Relaxed structures: KAt

One point defect at a time was put into KAt: K vacancy; At vacancy; H interstitial. The perfect cell has 32 atoms. Its lattice was held, and the atoms relaxed.

KAt (Fm-3m), relaxed in r2SCAN (our DFT code):
{"group": "Fm-3m", "cell": {"a": 7.277}, "sites": [["At", "4b", 0, 0, 0.5], ["K", "4a", 0, 0, 0]]}

KAt (Fm-3m), relaxed in r2SCAN+D3(BJ) (our DFT code):
{"group": "Fm-3m", "cell": {"a": 7.197}, "sites": [["At", "4b", 0, 0, 0.5], ["K", "4a", 0, 0, 0]]}

KAt (Fm-3m), relaxed in mBEEF (VASP):
{"group": "Fm-3m", "cell": {"a": 7.321}, "sites": [["At", "4b", 0, 0, 0.5], ["K", "4a", 0, 0, 0]]}

KAt (Fm-3m), relaxed in LDA (CP2K):
{"group": "Fm-3m", "cell": {"a": 7.013}, "sites": [["At", "4b", 0, 0, 0.5], ["K", "4a", 0, 0, 0]]}

A neutral K vacancy in KAt (Fm-3m), 32-atom cell, spin-polarized, relaxed in r2SCAN (our DFT code):
{"group": "Im-3m", "cell": {"a": 14.555}, "sites": [["At", "8c", 0.25, 0.25, 0.25], ["At", "12d", 0, 0.25, 0.5], ["At", "12e", 0, 0, 0.2535], ["K", "6b", 0, 0, 0.5], ["K", "24h", 0, 0.2481, 0.2481]]}

A neutral K vacancy in KAt (Fm-3m), 32-atom cell, spin-polarized, relaxed in PBEsol (our DFT code) (doubtful):
{"group": "Im-3m", "cell": {"a": 14.369}, "sites": [["At", "8c", 0.25, 0.25, 0.25], ["At", "12d", 0, 0.25, 0.5], ["At", "12e", 0, 0, 0.2541], ["K", "6b", 0, 0, 0.5], ["K", "24h", 0, 0.2479, 0.2479]]}

A neutral K vacancy in KAt (Fm-3m), 32-atom cell, spin-polarized, relaxed in r2SCAN+D3(BJ) (our DFT code):
{"group": "Im-3m", "cell": {"a": 14.395}, "sites": [["At", "8c", 0.25, 0.25, 0.25], ["At", "12d", 0, 0.25, 0.5], ["At", "12e", 0, 0, 0.2511], ["K", "6b", 0, 0, 0.5], ["K", "24h", 0, 0.2481, 0.2481]]}

A neutral K vacancy in KAt (Fm-3m), 32-atom cell, spin-polarized, relaxed in mBEEF (VASP):
{"group": "Im-3m", "cell": {"a": 14.642}, "sites": [["At", "8c", 0.25, 0.25, 0.25], ["At", "12d", 0, 0.25, 0.5], ["At", "12e", 0, 0, 0.2524], ["K", "6b", 0, 0, 0.5], ["K", "24h", 0, 0.2483, 0.2483]]}

A neutral K vacancy in KAt (Fm-3m), 32-atom cell, spin-polarized, relaxed in LDA (CP2K) (doubtful):
{"group": "Im-3m", "cell": {"a": 14.026}, "sites": [["At", "8c", 0.25, 0.25, 0.25], ["At", "12d", 0, 0.25, 0.5], ["At", "12e", 0, 0, 0.2516], ["K", "6b", 0, 0, 0.5], ["K", "24h", 0, 0.2481, 0.2481]]}

A neutral At vacancy in KAt (Fm-3m), 32-atom cell, spin-polarized, relaxed in r2SCAN (our DFT code):
{"group": "Im-3m", "cell": {"a": 14.555}, "sites": [["At", "6b", 0, 0, 0.5], ["At", "24h", 0, 0.2498, 0.2498], ["K", "8c", 0.25, 0.25, 0.25], ["K", "12d", 0, 0.25, 0.5], ["K", "12e", 0, 0, 0.2474]]}

A neutral At vacancy in KAt (Fm-3m), 32-atom cell, spin-polarized, relaxed in PBEsol (our DFT code):
{"group": "Im-3m", "cell": {"a": 14.369}, "sites": [["At", "6b", 0, 0, 0.5], ["At", "24h", 0, 0.2493, 0.2493], ["K", "8c", 0.25, 0.25, 0.25], ["K", "12d", 0, 0.25, 0.5], ["K", "12e", 0, 0, 0.2503]]}

A neutral At vacancy in KAt (Fm-3m), 32-atom cell, spin-polarized, relaxed in r2SCAN+D3(BJ) (our DFT code):
{"group": "Im-3m", "cell": {"a": 14.395}, "sites": [["At", "6b", 0, 0, 0.5], ["At", "24h", 0, 0.2497, 0.2497], ["K", "8c", 0.25, 0.25, 0.25], ["K", "12d", 0, 0.25, 0.5], ["K", "12e", 0, 0, 0.2457]]}

A neutral At vacancy in KAt (Fm-3m), 32-atom cell, spin-polarized, relaxed in mBEEF (VASP):
{"group": "Im-3m", "cell": {"a": 14.642}, "sites": [["At", "6b", 0, 0, 0.5], ["At", "24h", 0, 0.2494, 0.2494], ["K", "8c", 0.25, 0.25, 0.25], ["K", "12d", 0, 0.25, 0.5], ["K", "12e", 0, 0, 0.2474]]}

A neutral At vacancy in KAt (Fm-3m), 32-atom cell, spin-polarized, relaxed in LDA (CP2K):
{"group": "Im-3m", "cell": {"a": 14.026}, "sites": [["At", "6b", 0, 0, 0.5], ["At", "24h", 0, 0.2495, 0.2495], ["K", "8c", 0.25, 0.25, 0.25], ["K", "12d", 0, 0.25, 0.5], ["K", "12e", 0, 0, 0.2493]]}

A neutral H interstitial in KAt (Fm-3m), 32-atom cell, spin-polarized, relaxed in r2SCAN (our DFT code):
{"group": "I-43m", "cell": {"a": 14.555}, "sites": [["At", "8c", 0.1271, 0.1271, 0.8729], ["At", "24g", 0.1245, 0.1245, 0.3737], ["H", "2a", 0, 0, 0], ["K", "8c", 0.1226, 0.1226, 0.1226], ["K", "24g", 0.1234, 0.3745, 0.3745]]}

A neutral H interstitial in KAt (Fm-3m), 32-atom cell, spin-polarized, relaxed in PBEsol (our DFT code):
{"group": "I-43m", "cell": {"a": 14.369}, "sites": [["At", "8c", 0.1263, 0.1263, 0.8737], ["At", "24g", 0.1245, 0.1245, 0.3736], ["H", "2a", 0, 0, 0], ["K", "8c", 0.1223, 0.1223, 0.1223], ["K", "24g", 0.1236, 0.3745, 0.3745]]}

A neutral H interstitial in KAt (Fm-3m), 32-atom cell, spin-polarized, relaxed in r2SCAN+D3(BJ) (our DFT code):
{"group": "I-43m", "cell": {"a": 14.395}, "sites": [["At", "8c", 0.1272, 0.1272, 0.8728], ["At", "24g", 0.1244, 0.1244, 0.3737], ["H", "2a", 0, 0, 0], ["K", "8c", 0.1229, 0.1229, 0.1229], ["K", "24g", 0.1234, 0.3744, 0.3744]]}

A neutral H interstitial in KAt (Fm-3m), 32-atom cell, spin-polarized, relaxed in mBEEF (VASP):
{"group": "I-43m", "cell": {"a": 14.642}, "sites": [["At", "8c", 0.1276, 0.1276, 0.8724], ["At", "24g", 0.1243, 0.1243, 0.3737], ["H", "2a", 0, 0, 0], ["K", "8c", 0.1227, 0.1227, 0.1227], ["K", "24g", 0.1231, 0.3743, 0.3743]]}

A neutral H interstitial in KAt (Fm-3m), 32-atom cell, spin-polarized, relaxed in LDA (CP2K):
{"group": "I-43m", "cell": {"a": 14.026}, "sites": [["At", "8c", 0.1298, 0.1298, 0.8702], ["At", "24g", 0.1238, 0.1238, 0.3714], ["H", "2a", 0, 0, 0], ["K", "8c", 0.119, 0.119, 0.119], ["K", "24g", 0.1212, 0.3739, 0.3739]]}
